Relaxed structures: P-3m1 Ti2O(0001) on Fm-3m LaSe(100)

12 cells of Ti2O(0001) on 5 of LaSe(100), with [11-20] along [001]; the film is strained by +3.2% and −0.7% in the plane and −0.8% along its normal. The learned potential PET-MAD placed the film on the substrate, for up to three pairs of terminations. DFT then relaxed up to 6 Å on each side of the interface, with the rest of the substrate held and the rest of the film rigid, and the same atoms of each slab alone.

The interface (20 La, 36 O, 20 Se and 72 Ti atoms), relaxed in r2SCAN+rVV10:
148
Lattice="4.3016 4.3016 0 -12.9049 8.6033 0 0 0 38.4" pbc="T T F"
Se -0.001 0.008 6.875
Se -4.303 4.31 6.875
Se -0.001 4.31 6.875
Se -8.604 8.611 6.875
Se -4.303 8.611 6.875
La -2.153 2.159 7.169
La 2.149 2.159 7.169
La -6.455 6.461 7.169
La -2.153 6.461 7.169
La -6.455 10.762 7.169
La -0.001 0.003 10.025
La -4.303 4.304 10.025
La -0.001 4.304 10.025
La -8.604 8.606 10.025
La -4.302 8.606 10.025
Se -2.152 2.154 10.07
Se 2.15 2.154 10.07
Se -6.453 6.455 10.07
Se -2.152 6.456 10.07
Se -6.453 10.757 10.07
Se -0.014 4.316 13.029
La -2.148 6.454 13.039
Se -4.297 8.601 13.004
Se -8.575 12.881 13.03
La 2.129 2.176 13.142
Se -4.28 4.285 13.139
La -6.447 6.45 13.127
Se -8.615 8.618 13.145
La -6.444 10.749 13.051
La -2.119 2.12 13.164
La -0.033 0.038 16.027
La 0.032 4.276 16.042
Se -2.144 6.451 15.954
La -4.278 8.589 15.982
Se -6.441 10.748 15.998
La -4.325 4.33 16.238
Se -6.415 6.423 16.328
La -8.508 8.514 16.258
Se -2.194 2.2 16.516
Se -10.668 10.673 16.545
Ti -2.378 6.686 18.532
Ti -6.075 10.383 18.575
Ti -1.688 3.905 18.843
Ti -7.517 5.269 18.804
Ti 0.404 5.994 18.843
Ti -5.264 7.524 18.804
Ti -11.03 8.953 18.832
Ti -8.949 11.037 18.833
Ti -1.026 1.033 18.876
Ti 1.146 3.162 18.881
Ti -4.58 4.587 19.009
Ti -8.242 8.248 19.009
Ti -2.278 2.284 21.024
Ti -2.967 5.149 21.036
Ti -5.869 5.875 21.006
Ti -8.734 6.552 21.002
Ti -0.841 7.275 21.035
Ti -3.67 7.978 21.01
Ti -6.545 8.741 21.003
Ti -7.273 11.581 20.986
Ti 0.6 1.551 21.056
Ti 2.757 3.708 21.057
Ti -0.107 4.415 21.088
Ti -9.447 9.453 21.095
O -0.6 2.734 22.34
O -3.46 3.466 22.334
O 1.574 4.908 22.34
O -1.306 5.615 22.338
O -4.183 6.326 22.323
O -7.049 7.055 22.321
O -9.905 7.749 22.325
O -2.018 8.491 22.323
O -4.88 9.189 22.305
O -7.743 9.911 22.325
O -8.466 12.773 22.328
O -10.634 10.64 22.351
Ti -1.062 1.069 23.611
Ti 1.088 3.221 23.614
Ti -1.783 3.94 23.61
Ti -4.652 4.66 23.606
Ti -7.516 5.372 23.599
Ti 0.369 6.092 23.61
Ti -2.5 6.809 23.602
Ti -5.365 7.524 23.599
Ti -8.229 8.236 23.61
Ti -11.098 8.951 23.606
Ti -6.078 10.387 23.598
Ti -8.943 11.105 23.607
Ti 0.563 1.594 25.831
Ti -2.305 2.31 25.831
Ti 2.714 3.744 25.831
Ti -0.154 4.461 25.831
Ti -3.022 5.178 25.831
Ti -5.889 5.895 25.831
Ti -8.757 6.612 25.831
Ti -0.871 7.329 25.831
Ti -3.739 8.046 25.831
Ti -6.606 8.763 25.831
Ti -9.474 9.48 25.831
Ti -7.323 11.631 25.831
O -0.622 2.78 27.112
O -3.49 3.497 27.112
O 1.529 4.931 27.112
O -1.339 5.647 27.112
O -4.206 6.364 27.112
O -7.074 7.081 27.112
O -9.942 7.798 27.112
O -2.056 8.515 27.112
O -4.923 9.232 27.112
O -7.791 9.949 27.112
O -10.659 10.666 27.112
O -8.508 12.817 27.112
Ti -1.096 1.108 28.355
Ti 1.055 3.259 28.355
Ti -1.813 3.976 28.355
Ti -4.681 4.693 28.355
Ti -7.548 5.41 28.355
Ti 0.338 6.127 28.355
Ti -2.53 6.844 28.355
Ti -5.398 7.56 28.355
Ti -8.265 8.277 28.355
Ti -11.133 8.994 28.355
Ti -6.115 10.428 28.355
Ti -8.982 11.145 28.355
Ti 0.539 1.621 30.7
Ti -2.329 2.338 30.7
Ti 2.69 3.772 30.7
Ti -0.178 4.489 30.7
Ti -3.045 5.205 30.7
Ti -5.913 5.922 30.7
Ti -8.781 6.639 30.7
Ti -0.895 7.356 30.7
Ti -3.762 8.073 30.7
Ti -6.63 8.79 30.7
Ti -9.498 9.507 30.7
Ti -7.347 11.658 30.7
O -0.678 2.837 31.569
O -3.546 3.554 31.569
O 1.473 4.987 31.569
O -1.395 5.704 31.569
O -4.263 6.421 31.569
O -7.13 7.138 31.569
O -9.998 7.855 31.569
O -2.112 8.572 31.569
O -4.979 9.289 31.569
O -7.847 10.006 31.569
O -10.715 10.723 31.569
O -8.564 12.874 31.569

The strained slab of P-3m1 Ti2O(0001) alone (36 O and 72 Ti atoms), relaxed in r2SCAN+rVV10:
108
Lattice="4.3016 4.3016 0 -12.9049 8.6033 0 0 0 25.92" pbc="T T F"
Ti -1.014 1.024 6.592
Ti 1.134 3.176 6.591
Ti -1.734 3.893 6.59
Ti -4.602 4.61 6.592
Ti -7.468 5.329 6.59
Ti 0.419 6.045 6.59
Ti -2.448 6.759 6.593
Ti -5.319 7.477 6.59
Ti -8.182 8.192 6.592
Ti -11.052 8.914 6.59
Ti -6.034 10.346 6.593
Ti -8.904 11.062 6.59
Ti 0.611 1.548 8.778
Ti -2.256 2.265 8.778
Ti 2.761 3.699 8.778
Ti -0.106 4.416 8.777
Ti -2.974 5.133 8.778
Ti -5.842 5.85 8.778
Ti -8.709 6.567 8.779
Ti -0.823 7.284 8.778
Ti -3.69 8.001 8.776
Ti -6.558 8.718 8.779
Ti -9.426 9.434 8.778
Ti -7.276 11.586 8.777
O -0.581 2.739 10.075
O -3.448 3.456 10.075
O 1.57 4.89 10.075
O -1.298 5.607 10.075
O -4.165 6.324 10.075
O -7.033 7.041 10.075
O -9.901 7.758 10.075
O -2.015 8.475 10.075
O -4.882 9.192 10.075
O -7.75 9.909 10.075
O -10.618 10.625 10.075
O -8.467 12.776 10.075
Ti -1.056 1.066 11.351
Ti 1.094 3.217 11.351
Ti -1.774 3.934 11.35
Ti -4.641 4.65 11.351
Ti -7.509 5.367 11.351
Ti 0.377 6.084 11.35
Ti -2.49 6.801 11.351
Ti -5.358 7.518 11.351
Ti -8.226 8.235 11.351
Ti -11.094 8.952 11.351
Ti -6.075 10.386 11.351
Ti -8.943 11.103 11.351
Ti 0.569 1.592 13.574
Ti -2.299 2.309 13.574
Ti 2.719 3.743 13.574
Ti -0.148 4.46 13.574
Ti -3.016 5.177 13.574
Ti -5.884 5.894 13.574
Ti -8.752 6.611 13.574
Ti -0.865 7.328 13.574
Ti -3.733 8.045 13.574
Ti -6.601 8.762 13.574
Ti -9.469 9.479 13.574
Ti -7.318 11.629 13.574
O -0.616 2.778 14.856
O -3.484 3.495 14.856
O 1.534 4.929 14.856
O -1.333 5.646 14.856
O -4.201 6.363 14.856
O -7.069 7.08 14.856
O -9.937 7.797 14.856
O -2.05 8.514 14.856
O -4.918 9.231 14.856
O -7.786 9.948 14.856
O -10.654 10.665 14.856
O -8.503 12.816 14.856
Ti -1.091 1.107 16.098
Ti 1.06 3.258 16.098
Ti -1.808 3.974 16.098
Ti -4.675 4.691 16.098
Ti -7.543 5.408 16.098
Ti 0.343 6.125 16.098
Ti -2.525 6.842 16.098
Ti -5.392 7.559 16.098
Ti -8.26 8.276 16.098
Ti -11.128 8.993 16.098
Ti -6.109 10.427 16.098
Ti -8.977 11.144 16.098
Ti 0.545 1.619 18.444
Ti -2.323 2.336 18.444
Ti 2.695 3.77 18.444
Ti -0.172 4.487 18.444
Ti -3.04 5.204 18.444
Ti -5.908 5.921 18.444
Ti -8.776 6.638 18.444
Ti -0.889 7.355 18.444
Ti -3.757 8.072 18.444
Ti -6.625 8.789 18.444
Ti -9.493 9.506 18.444
Ti -7.342 11.657 18.444
O -0.672 2.835 19.312
O -3.54 3.552 19.312
O 1.478 4.986 19.312
O -1.389 5.703 19.312
O -4.257 6.42 19.312
O -7.125 7.137 19.312
O -9.993 7.854 19.312
O -2.106 8.571 19.312
O -4.974 9.288 19.312
O -7.842 10.005 19.312
O -10.71 10.722 19.312
O -8.559 12.872 19.312

The interface (20 La, 36 O, 20 Se and 72 Ti atoms), relaxed in r2SCAN+rVV10:
148
Lattice="4.3016 4.3016 0 -12.9049 8.6033 0 0 0 38.4" pbc="T T F"
Se -0.001 0.008 6.822
Se -4.303 4.31 6.822
Se -0.001 4.31 6.822
Se -8.604 8.611 6.822
Se -4.303 8.611 6.822
La -2.153 2.159 7.115
La 2.149 2.159 7.115
La -6.455 6.461 7.115
La -2.153 6.461 7.115
La -6.455 10.762 7.115
La -0.001 0.003 9.972
Se -2.152 2.154 10.017
Se 2.15 2.154 10.017
La -4.303 4.304 9.972
La -0.001 4.304 9.972
Se -6.453 6.455 10.017
Se -2.152 6.456 10.017
La -8.604 8.606 9.972
La -4.302 8.606 9.972
Se -6.453 10.757 10.017
La -2.151 2.163 12.98
La -2.129 6.448 13.017
La -6.446 6.462 13
La -10.745 10.754 12.964
La -6.459 10.775 13.015
Se -0.003 0.013 13.145
Se -4.295 4.312 13.124
Se 0.014 4.3 13.139
Se -8.595 8.61 13.122
Se -4.294 8.612 13.152
Se -2.152 2.183 15.902
Se -10.712 10.725 15.879
Se -2.092 6.439 15.956
Se -6.434 6.466 15.961
Se -6.474 10.817 15.957
La -4.282 8.618 16.449
La -0.103 0.108 16.758
La 0.176 4.156 16.848
La -4.194 4.248 16.962
La -8.664 8.717 16.986
O 0.008 2.255 18.609
O 2.146 4.37 18.598
O -0.679 5.069 18.745
O -4.279 8.664 18.708
O -2.95 3.04 18.818
O -3.624 5.734 18.801
O -9.238 7.294 18.788
O -1.349 8.006 18.8
O -7.211 9.318 18.787
O -9.921 10.012 18.769
O -7.912 12.302 18.764
O -6.434 6.521 18.968
Ti 1.699 2.69 19.731
Ti -1.226 3.414 19.84
Ti 0.977 5.613 19.831
Ti -1.917 6.3 19.78
Ti -5.517 9.902 19.823
Ti -0.513 0.605 19.889
Ti -6.916 4.874 19.855
Ti -4.789 6.999 19.858
Ti -7.62 7.705 19.943
Ti -10.527 8.444 19.87
Ti -8.355 10.611 19.867
Ti -4.068 4.154 20.036
Ti -1.712 1.799 22.1
Ti 0.467 3.923 22.065
Ti -2.394 4.657 22.133
Ti -8.167 6.074 22.13
Ti -0.267 6.781 22.131
Ti -3.115 7.504 22.105
Ti -5.988 8.253 22.13
Ti -8.877 8.965 22.141
Ti -11.745 9.685 22.079
Ti -6.718 11.108 22.105
Ti -9.596 11.833 22.077
Ti -5.293 5.379 22.159
O -0.027 2.267 23.381
O -2.893 2.979 23.402
O 2.122 4.415 23.381
O -0.729 5.118 23.393
O -3.604 5.851 23.407
O -6.488 6.575 23.41
O -9.356 7.284 23.401
O -1.462 7.992 23.406
O -4.322 8.71 23.402
O -7.197 9.443 23.401
O -10.078 10.165 23.385
O -7.92 12.308 23.387
Ti -0.506 0.593 24.662
Ti 1.645 2.744 24.662
Ti -1.223 3.461 24.662
Ti -4.091 4.178 24.662
Ti -6.958 4.895 24.662
Ti 0.928 5.612 24.662
Ti -1.94 6.329 24.662
Ti -4.807 7.046 24.662
Ti -7.675 7.762 24.662
Ti -10.543 8.479 24.662
Ti -5.524 9.913 24.662
Ti -8.392 10.63 24.662
Ti -1.75 1.83 26.876
Ti 0.4 3.981 26.876
Ti -2.467 4.698 26.876
Ti -5.335 5.415 26.876
Ti -8.203 6.132 26.876
Ti -0.316 6.849 26.876
Ti -3.184 7.566 26.876
Ti -6.052 8.283 26.876
Ti -8.92 9 26.876
Ti -11.788 9.717 26.876
Ti -6.769 11.151 26.876
Ti -9.637 11.868 26.876
O -0.074 2.312 28.161
O -2.941 3.029 28.161
O 2.077 4.463 28.161
O -0.791 5.18 28.161
O -3.658 5.897 28.161
O -6.526 6.614 28.161
O -9.394 7.331 28.161
O -1.507 8.048 28.161
O -4.375 8.765 28.161
O -7.243 9.482 28.161
O -10.111 10.199 28.161
O -7.96 12.35 28.161
Ti -0.548 0.638 29.423
Ti 1.603 2.789 29.423
Ti -1.265 3.506 29.423
Ti -4.132 4.222 29.423
Ti -7 4.939 29.423
Ti 0.886 5.656 29.423
Ti -1.981 6.373 29.423
Ti -4.849 7.09 29.423
Ti -7.717 7.807 29.423
Ti -10.585 8.524 29.423
Ti -5.566 9.958 29.423
Ti -8.434 10.675 29.423
Ti 1.082 1.155 31.621
Ti -1.786 1.872 31.621
Ti 3.232 3.306 31.621
Ti 0.365 4.023 31.621
Ti -2.503 4.74 31.621
Ti -5.371 5.457 31.621
Ti -8.239 6.174 31.621
Ti -0.352 6.891 31.621
Ti -3.22 7.608 31.621
Ti -6.088 8.325 31.621
Ti -8.956 9.042 31.621
Ti -6.805 11.193 31.621

The strained slab of P-3m1 Ti2O(0001) alone (36 O and 72 Ti atoms), relaxed in r2SCAN+rVV10:
108
Lattice="4.3016 4.3016 0 -12.9049 8.6033 0 0 0 25.92" pbc="T T F"
O 0.029 2.222 6.642
O -2.838 2.939 6.642
O 2.18 4.373 6.642
O -0.688 5.09 6.642
O -3.555 5.806 6.642
O -6.423 6.523 6.642
O -9.291 7.24 6.642
O -1.405 7.957 6.642
O -4.272 8.674 6.642
O -7.14 9.391 6.642
O -10.008 10.108 6.642
O -7.857 12.259 6.642
Ti -0.467 0.567 7.475
Ti 1.684 2.718 7.475
Ti -1.184 3.435 7.475
Ti -4.052 4.152 7.475
Ti -6.92 4.869 7.475
Ti 0.967 5.585 7.475
Ti -1.901 6.302 7.475
Ti -4.769 7.019 7.475
Ti -7.637 7.736 7.475
Ti -10.504 8.453 7.475
Ti -5.486 9.887 7.475
Ti -8.354 10.604 7.475
Ti -1.686 1.786 9.861
Ti 0.465 3.937 9.861
Ti -2.403 4.654 9.861
Ti -5.271 5.371 9.861
Ti -8.139 6.088 9.861
Ti -0.252 6.804 9.861
Ti -3.12 7.521 9.861
Ti -5.988 8.238 9.861
Ti -8.856 8.955 9.861
Ti -11.723 9.672 9.861
Ti -6.705 11.106 9.861
Ti -9.572 11.823 9.861
O -0.019 2.269 11.101
O -2.887 2.986 11.101
O 2.132 4.42 11.101
O -0.736 5.137 11.101
O -3.603 5.854 11.101
O -6.471 6.571 11.101
O -9.339 7.288 11.101
O -1.453 8.005 11.101
O -4.321 8.722 11.101
O -7.188 9.439 11.101
O -10.056 10.156 11.101
O -7.905 12.306 11.101
Ti -0.497 0.599 12.346
Ti 1.654 2.749 12.346
Ti -1.214 3.466 12.346
Ti -4.082 4.183 12.346
Ti -6.949 4.9 12.346
Ti 0.937 5.617 12.346
Ti -1.931 6.334 12.346
Ti -4.798 7.051 12.346
Ti -7.666 7.768 12.346
Ti -10.534 8.485 12.346
Ti -5.516 9.919 12.346
Ti -8.383 10.636 12.346
Ti -1.741 1.836 14.56
Ti 0.409 3.987 14.56
Ti -2.458 4.704 14.56
Ti -5.326 5.421 14.56
Ti -8.194 6.138 14.56
Ti -0.307 6.855 14.56
Ti -3.175 7.572 14.56
Ti -6.043 8.289 14.56
Ti -8.911 9.005 14.56
Ti -11.779 9.722 14.56
Ti -6.76 11.156 14.56
Ti -9.628 11.873 14.56
O -0.065 2.318 15.845
O -2.932 3.035 15.845
O 2.086 4.469 15.845
O -0.782 5.186 15.845
O -3.649 5.903 15.845
O -6.517 6.62 15.845
O -9.385 7.337 15.845
O -1.498 8.053 15.845
O -4.366 8.77 15.845
O -7.234 9.487 15.845
O -10.102 10.204 15.845
O -7.951 12.355 15.845
Ti -0.539 0.643 17.107
Ti 1.612 2.794 17.107
Ti -1.256 3.511 17.107
Ti -4.123 4.228 17.107
Ti -6.991 4.945 17.107
Ti 0.895 5.662 17.107
Ti -1.972 6.379 17.107
Ti -4.84 7.096 17.107
Ti -7.708 7.813 17.107
Ti -10.576 8.53 17.107
Ti -5.557 9.964 17.107
Ti -8.425 10.681 17.107
Ti 1.091 1.161 19.305
Ti -1.777 1.878 19.305
Ti 3.241 3.312 19.305
Ti 0.374 4.029 19.305
Ti -2.494 4.746 19.305
Ti -5.362 5.463 19.305
Ti -8.23 6.18 19.305
Ti -0.343 6.897 19.305
Ti -3.211 7.613 19.305
Ti -6.079 8.33 19.305
Ti -8.947 9.047 19.305
Ti -6.796 11.198 19.305
